Relaxed point defects in Lu2TiO5 (Cmcm)

Each is one defect in a periodic cell, named by the atoms that it adds and removes. Nearby atoms may have rearranged, and its site needn't be the most stable one. Unless it was free, the lattice is the bulk crystal's, which may come from another functional.

One interstitial Zr atom (Lu20O50Ti10Zr, charge +4), loosely relaxed in r2SCAN:
81
Lattice="0 0 -10.3109 0 10.754 0 10.0013 5.377 0" pbc="T T T"
Lu 9.924 6.926 -9.677
Lu 4.073 12.302 -9.682
Lu 1.995 6.854 -9.605
Lu 6.018 6.896 -9.633
Lu 7.969 12.271 -9.63
O 3.999 7.598 -9.32
O 7.976 7.621 -9.338
O 6.013 13 -9.341
O 9.992 12.971 -9.333
O 1.997 4.662 -9.109
O 5.953 4.843 -9.06
O 8.038 10.219 -9.06
O 1.999 1.705 -9.048
O 0.304 10.22 -8.99
O 3.684 10.223 -8.991
O 0.011 2.963 -7.737
O 3.985 2.961 -7.737
Ti 1.997 3.454 -7.737
Ti 5.864 3.553 -7.737
O 1.983 8.401 -7.736
O 5.971 8.395 -7.737
Ti 4.163 8.705 -7.736
Ti 8.132 8.932 -7.736
Zr 1.994 10.692 -7.736
O 8.024 13.75 -7.737
Ti 9.841 14.07 -7.736
O 0.304 10.22 -6.483
O 3.684 10.223 -6.482
O 1.999 1.706 -6.425
O 1.997 4.663 -6.366
O 5.952 4.842 -6.413
O 8.039 10.218 -6.413
O 3.999 7.598 -6.153
O 7.976 7.621 -6.135
O 6.012 13 -6.132
O 9.991 12.972 -6.139
Lu 1.996 6.854 -5.867
Lu 6.019 6.894 -5.84
Lu 9.924 6.925 -5.795
Lu 4.073 12.302 -5.79
Lu 7.969 12.271 -5.844
Lu 5.999 3.862 -4.44
Lu 0.006 9.212 -4.435
Lu 3.985 9.207 -4.435
Lu 7.988 9.24 -4.44
O 0.014 3.116 -4.262
O 3.973 3.111 -4.253
Lu 1.994 3.889 -4.322
O 1.995 8.457 -4.277
O 5.989 8.514 -4.236
O 8.001 13.895 -4.238
O 2 5.922 -3.883
O 6.01 5.926 -3.885
O 9.931 5.891 -3.89
O 4.084 11.262 -3.89
O 8.007 11.306 -3.884
O 1.98 2.407 -2.581
Ti 9.988 7.21 -2.58
Ti 2.014 7.286 -2.581
Ti 6.047 7.252 -2.58
O 8.012 7.831 -2.58
O 0.02 7.872 -2.581
O 3.956 7.871 -2.581
Ti 4.069 12.583 -2.58
Ti 8.012 12.63 -2.581
O 5.975 13.205 -2.58
O 2.001 5.921 -1.278
O 6.008 5.926 -1.277
O 9.932 5.891 -1.271
O 4.084 11.262 -1.271
O 8.009 11.306 -1.278
O 0.014 3.116 -0.899
O 3.972 3.111 -0.908
O 1.995 8.457 -0.884
O 5.988 8.516 -0.927
O 8.001 13.895 -0.924
Lu 1.993 3.889 -0.842
Lu 5.999 3.862 -0.721
Lu 0.006 9.21 -0.727
Lu 3.985 9.207 -0.727
Lu 7.989 9.24 -0.722

One interstitial Zr atom (Lu20O50Ti10Zr, charge +2, atomic moments summing to 1.8 μB), loosely relaxed in r2SCAN:
81
Lattice="0 0 -10.3109 0 10.754 0 10.0013 5.377 0" pbc="T T T"
Lu 9.934 6.944 -9.653
Lu 4.042 12.312 -9.656
Lu 1.99 6.861 -9.618
Lu 6.018 6.906 -9.62
Lu 7.966 12.286 -9.619
O 3.995 7.606 -9.407
O 7.981 7.642 -9.4
O 5.995 13.013 -9.388
O 9.986 12.98 -9.394
O 1.99 1.793 -9.067
O 1.996 4.692 -9.102
O 6.003 4.847 -9.06
O 7.984 10.228 -9.059
O 0.281 10.257 -9.048
O 3.674 10.253 -9.049
O 3.996 2.979 -7.737
Ti 2.024 3.441 -7.736
Ti 5.978 3.541 -7.736
O 6.047 8.261 -7.737
O 9.966 8.338 -7.737
O 1.984 8.357 -7.736
Ti 4.105 8.698 -7.737
Ti 8.038 8.913 -7.736
Zr 1.983 10.612 -7.737
O 7.933 13.67 -7.737
Ti 9.898 14.079 -7.737
O 1.99 1.793 -6.406
O 1.997 4.691 -6.37
O 6.007 4.847 -6.414
O 7.984 10.228 -6.413
O 0.284 10.259 -6.423
O 3.673 10.253 -6.425
O 3.995 7.605 -6.066
O 7.981 7.643 -6.073
O 5.995 13.012 -6.085
O 9.986 12.981 -6.08
Lu 1.99 6.861 -5.854
Lu 6.018 6.907 -5.853
Lu 7.966 12.286 -5.854
Lu 9.933 6.945 -5.819
Lu 4.042 12.313 -5.817
Lu 5.994 3.874 -4.435
Lu 3.978 9.227 -4.431
Lu 7.982 9.253 -4.436
Lu 9.996 14.611 -4.433
O 3.966 3.139 -4.25
Lu 1.987 3.9 -4.342
O 0.01 3.145 -4.249
O 1.985 8.482 -4.246
O 5.983 8.542 -4.219
O 7.993 13.92 -4.227
O 1.988 5.926 -3.876
O 5.986 5.939 -3.88
O 9.931 5.922 -3.884
O 4.06 11.295 -3.885
O 7.998 11.32 -3.882
O 1.985 2.429 -2.581
Ti 9.969 7.235 -2.581
Ti 2.001 7.301 -2.58
Ti 6.018 7.267 -2.581
O 8.001 7.837 -2.58
O 0.008 7.865 -2.581
O 3.954 7.86 -2.581
Ti 4.036 12.611 -2.581
Ti 7.999 12.647 -2.582
O 5.974 13.219 -2.581
O 1.991 5.925 -1.285
O 5.99 5.939 -1.282
O 9.934 5.922 -1.277
O 4.061 11.295 -1.278
O 7.999 11.32 -1.282
O 0.009 3.145 -0.913
O 3.967 3.139 -0.913
O 1.985 8.482 -0.914
O 5.983 8.541 -0.943
O 7.993 13.92 -0.936
Lu 1.987 3.899 -0.818
Lu 5.995 3.874 -0.726
Lu 3.977 9.228 -0.731
Lu 7.982 9.253 -0.726
Lu 9.996 14.61 -0.728

One interstitial Zr atom (Lu20O50Ti10Zr, charge +3, atomic moments summing to 0.9 μB), loosely relaxed in r2SCAN:
81
Lattice="0 0 -10.3109 0 10.754 0 10.0013 5.377 0" pbc="T T T"
Lu 9.924 6.931 -9.669
Lu 4.069 12.302 -9.671
Lu 1.997 6.828 -9.625
Lu 6.011 6.9 -9.618
Lu 7.977 12.279 -9.615
O 0.006 7.584 -9.356
O 3.984 7.589 -9.354
O 7.973 7.628 -9.363
O 6.012 13.003 -9.363
O 1.997 1.735 -9.056
O 1.995 4.658 -9.108
O 5.982 4.842 -9.058
O 8.008 10.22 -9.057
O 0.286 10.243 -9.024
O 3.702 10.238 -9.02
O 4 2.96 -7.736
Ti 2.008 3.43 -7.737
Ti 5.925 3.542 -7.736
O 5.976 8.333 -7.737
O 9.986 8.329 -7.737
O 1.997 8.415 -7.736
Ti 4.095 8.683 -7.737
Ti 8.081 8.92 -7.736
Zr 1.987 10.634 -7.736
O 8.004 13.712 -7.736
Ti 9.901 14.056 -7.737
O 3.7 10.238 -6.453
O 1.998 1.737 -6.414
O 1.995 4.658 -6.366
O 5.979 4.842 -6.414
O 0.287 10.243 -6.448
O 8.005 10.219 -6.415
O 0.005 7.585 -6.117
O 3.984 7.589 -6.119
O 7.973 7.629 -6.109
O 6.012 13.004 -6.11
Lu 1.995 6.828 -5.85
Lu 6.011 6.9 -5.855
Lu 7.977 12.278 -5.859
Lu 9.924 6.932 -5.803
Lu 4.069 12.301 -5.801
Lu 6.001 3.864 -4.44
Lu 0.004 9.218 -4.442
Lu 3.985 9.216 -4.44
Lu 7.983 9.246 -4.44
O 0.007 3.127 -4.253
Lu 1.993 3.875 -4.331
O 1.993 8.457 -4.263
O 3.975 3.119 -4.248
O 5.984 8.522 -4.232
O 8.002 13.903 -4.237
O 2.004 5.909 -3.881
O 6.007 5.931 -3.886
O 9.939 5.899 -3.885
O 4.08 11.272 -3.886
O 8.02 11.312 -3.886
O 1.976 2.407 -2.581
Ti 9.993 7.217 -2.581
Ti 2.025 7.288 -2.582
Ti 6.053 7.252 -2.58
O 7.999 7.829 -2.58
O 0.016 7.87 -2.581
O 3.947 7.87 -2.581
Ti 4.08 12.593 -2.58
Ti 8.032 12.632 -2.581
O 5.982 13.206 -2.58
O 2.004 5.908 -1.282
O 6.004 5.93 -1.276
O 9.94 5.899 -1.276
O 4.078 11.271 -1.275
O 8.019 11.312 -1.276
O 0.007 3.126 -0.907
O 3.976 3.119 -0.913
O 1.992 8.457 -0.899
O 5.984 8.523 -0.93
O 8.002 13.904 -0.925
Lu 1.994 3.876 -0.832
Lu 6 3.864 -0.721
Lu 0.003 9.218 -0.718
Lu 3.985 9.214 -0.723
Lu 7.983 9.246 -0.721

One interstitial Zr atom (Lu20O50Ti10Zr, charge +4), loosely relaxed in HSE06:
81
Lattice="0 0 -10.3109 0 10.754 0 10.0013 5.377 0" pbc="T T T"
Lu 9.919 6.928 -9.674
Lu 4.067 12.301 -9.673
Lu 1.995 6.854 -9.607
Lu 6.018 6.896 -9.634
Lu 7.971 12.275 -9.631
O 3.997 7.604 -9.311
O 7.971 7.628 -9.328
O 6.013 13.005 -9.331
O 9.993 12.978 -9.316
O 1.995 4.654 -9.103
O 5.948 4.84 -9.057
O 8.035 10.219 -9.056
O 1.994 1.705 -9.039
O 0.307 10.22 -8.986
O 3.686 10.22 -8.991
O 0.007 2.976 -7.737
O 3.983 2.974 -7.736
Ti 1.992 3.46 -7.737
Ti 5.851 3.57 -7.737
O 1.989 8.42 -7.736
O 5.962 8.413 -7.737
Ti 4.164 8.714 -7.737
Ti 8.136 8.948 -7.736
Zr 2 10.684 -7.737
O 8.029 13.777 -7.737
Ti 9.829 14.085 -7.736
O 0.308 10.22 -6.487
O 3.685 10.22 -6.483
O 1.994 1.705 -6.435
O 1.995 4.654 -6.37
O 5.947 4.84 -6.416
O 8.036 10.218 -6.416
O 3.997 7.603 -6.162
O 9.993 12.979 -6.157
O 7.971 7.628 -6.145
O 6.013 13.006 -6.142
Lu 1.994 6.854 -5.866
Lu 6.018 6.895 -5.84
Lu 9.919 6.928 -5.799
Lu 4.067 12.302 -5.8
Lu 7.971 12.275 -5.842
Lu 6.003 3.859 -4.435
Lu 0.005 9.21 -4.429
Lu 3.982 9.206 -4.426
Lu 7.99 9.234 -4.436
O 0.015 3.112 -4.256
Lu 1.995 3.888 -4.316
O 1.992 8.449 -4.273
O 3.975 3.105 -4.249
O 5.986 8.509 -4.232
O 8.002 13.888 -4.234
O 2.005 5.923 -3.882
O 6.013 5.93 -3.882
O 9.939 5.894 -3.887
O 4.084 11.268 -3.888
O 8.01 11.308 -3.881
O 1.977 2.403 -2.581
Ti 6.055 7.237 -2.581
Ti 9.992 7.197 -2.581
Ti 2.021 7.272 -2.581
O 8.008 7.819 -2.58
O 0.02 7.857 -2.581
O 3.95 7.858 -2.581
Ti 4.079 12.57 -2.581
Ti 8.024 12.615 -2.581
O 5.977 13.19 -2.58
O 2.005 5.923 -1.281
O 6.012 5.93 -1.28
O 9.939 5.894 -1.274
O 4.084 11.267 -1.273
O 8.011 11.308 -1.28
O 0.015 3.112 -0.905
O 3.975 3.105 -0.912
O 1.993 8.449 -0.888
O 5.986 8.51 -0.931
O 8.002 13.888 -0.928
Lu 1.995 3.887 -0.846
Lu 6.003 3.86 -0.727
Lu 0.005 9.209 -0.733
Lu 3.982 9.206 -0.737
Lu 7.991 9.234 -0.725

One interstitial Zr atom (Lu20O50Ti10Zr, charge +3, atomic moments summing to 0.9 μB), loosely relaxed in HSE06:
81
Lattice="0 0 -10.3109 0 10.754 0 10.0013 5.377 0" pbc="T T T"
Lu 9.922 6.938 -9.671
Lu 4.053 12.309 -9.672
Lu 1.978 6.856 -9.612
Lu 6.011 6.89 -9.626
Lu 7.959 12.273 -9.628
O 5.992 13.003 -9.398
O 9.98 12.977 -9.403
O 3.99 7.602 -9.329
O 7.965 7.628 -9.334
O 2.015 4.662 -9.103
O 6.018 4.829 -9.053
O 8.028 10.215 -9.059
O 1.99 1.741 -9.04
O 3.687 10.225 -8.988
O 0.364 10.258 -9.029
O 3.996 2.947 -7.736
Ti 2.071 3.451 -7.736
Ti 6.015 3.533 -7.737
O 2.028 8.415 -7.736
O 5.947 8.387 -7.737
O 9.995 8.358 -7.737
Ti 4.147 8.711 -7.737
Ti 8.153 8.942 -7.737
Zr 1.96 10.673 -7.736
O 7.906 13.648 -7.736
Ti 9.886 14.039 -7.736
O 3.687 10.226 -6.486
O 1.99 1.741 -6.433
O 2.015 4.661 -6.37
O 6.019 4.829 -6.421
O 8.027 10.214 -6.414
O 0.364 10.258 -6.444
O 3.99 7.602 -6.144
O 7.965 7.629 -6.139
O 5.991 13.004 -6.075
O 9.979 12.978 -6.07
Lu 1.978 6.856 -5.861
Lu 6.011 6.89 -5.847
Lu 9.922 6.938 -5.802
Lu 4.053 12.309 -5.801
Lu 7.958 12.272 -5.845
Lu 5.991 3.854 -4.434
Lu 0.002 9.213 -4.437
Lu 3.98 9.21 -4.434
Lu 7.979 9.24 -4.436
O 0.002 3.128 -4.255
Lu 1.983 3.889 -4.324
O 1.994 8.458 -4.251
O 3.957 3.111 -4.234
O 5.979 8.511 -4.23
O 7.991 13.899 -4.207
O 2.012 5.922 -3.88
O 5.996 5.931 -3.882
O 9.926 5.908 -3.883
O 4.068 11.267 -3.886
O 8.015 11.305 -3.874
Ti 0 1.827 -2.581
O 1.942 2.409 -2.58
Ti 6.064 7.238 -2.581
Ti 2.038 7.276 -2.581
O 0.014 7.849 -2.581
O 7.987 7.82 -2.581
O 3.946 7.856 -2.581
Ti 4.094 12.574 -2.581
Ti 8.063 12.618 -2.581
O 5.951 13.18 -2.58
O 2.012 5.921 -1.283
O 5.996 5.931 -1.279
O 9.926 5.908 -1.278
O 4.068 11.267 -1.275
O 8.015 11.305 -1.288
O 7.991 13.899 -0.955
O 0.002 3.128 -0.906
O 3.957 3.112 -0.927
O 1.994 8.458 -0.911
O 5.978 8.512 -0.931
Lu 1.983 3.889 -0.837
Lu 5.991 3.854 -0.728
Lu 0.002 9.213 -0.725
Lu 3.98 9.21 -0.728
Lu 7.979 9.24 -0.726

One interstitial Zr atom (Lu20O50Ti10Zr, charge +2, atomic moments summing to 1.8 μB), relaxed in HSE06:
81
Lattice="0 0 -10.3109 0 10.754 0 10.0013 5.377 0" pbc="T T T"
Lu 9.931 6.955 -9.662
Lu 4.042 12.325 -9.664
Lu 1.993 6.88 -9.614
Lu 6.016 6.902 -9.623
Lu 7.959 12.279 -9.62
O 4.002 7.613 -9.417
O 7.98 7.639 -9.405
O 5.991 13.011 -9.397
O 9.978 12.987 -9.405
O 1.995 4.689 -9.099
O 6.019 4.837 -9.054
O 7.965 10.215 -9.053
O 1.987 1.794 -9.047
O 0.336 10.273 -9.034
O 3.625 10.269 -9.032
O 3.994 2.973 -7.736
Ti 2.021 3.459 -7.736
Ti 5.995 3.54 -7.737
O 6.07 8.26 -7.736
O 9.961 8.336 -7.736
O 1.992 8.422 -7.736
Ti 4.121 8.687 -7.736
Ti 8.017 8.914 -7.737
Zr 1.981 10.65 -7.736
O 7.9 13.651 -7.736
Ti 9.886 14.057 -7.737
O 1.987 1.794 -6.425
O 1.995 4.689 -6.373
O 6.021 4.837 -6.419
O 7.965 10.215 -6.42
O 0.337 10.274 -6.438
O 3.625 10.269 -6.441
O 4.002 7.613 -6.056
O 7.98 7.639 -6.067
O 5.991 13.011 -6.075
O 9.978 12.987 -6.068
Lu 1.992 6.88 -5.859
Lu 6.016 6.902 -5.85
Lu 7.959 12.279 -5.854
Lu 9.931 6.956 -5.81
Lu 4.042 12.325 -5.808
Lu 5.996 3.865 -4.435
Lu 3.978 9.224 -4.438
Lu 7.981 9.244 -4.435
Lu 9.996 14.607 -4.44
Lu 1.988 3.903 -4.334
O 0.012 3.146 -4.239
O 3.963 3.141 -4.24
O 1.984 8.48 -4.234
O 5.984 8.535 -4.206
O 7.992 13.912 -4.216
O 1.992 5.935 -3.878
O 5.991 5.939 -3.874
O 9.926 5.923 -3.88
O 4.067 11.297 -3.881
O 8.004 11.319 -3.875
O 1.982 2.423 -2.581
Ti 9.97 7.22 -2.581
Ti 2.007 7.295 -2.581
Ti 6.022 7.254 -2.581
O 8.006 7.822 -2.581
O 0.007 7.859 -2.581
O 3.95 7.858 -2.581
Ti 4.047 12.596 -2.581
Ti 8.011 12.632 -2.581
O 5.967 13.203 -2.581
O 1.993 5.934 -1.285
O 5.992 5.939 -1.288
O 9.927 5.923 -1.281
O 4.067 11.297 -1.28
O 8.004 11.319 -1.287
O 5.984 8.535 -0.956
O 0.012 3.146 -0.922
O 3.963 3.14 -0.922
O 1.984 8.48 -0.928
O 7.992 13.913 -0.947
Lu 1.988 3.903 -0.827
Lu 5.996 3.865 -0.727
Lu 3.978 9.224 -0.724
Lu 7.981 9.244 -0.727
Lu 9.996 14.606 -0.722
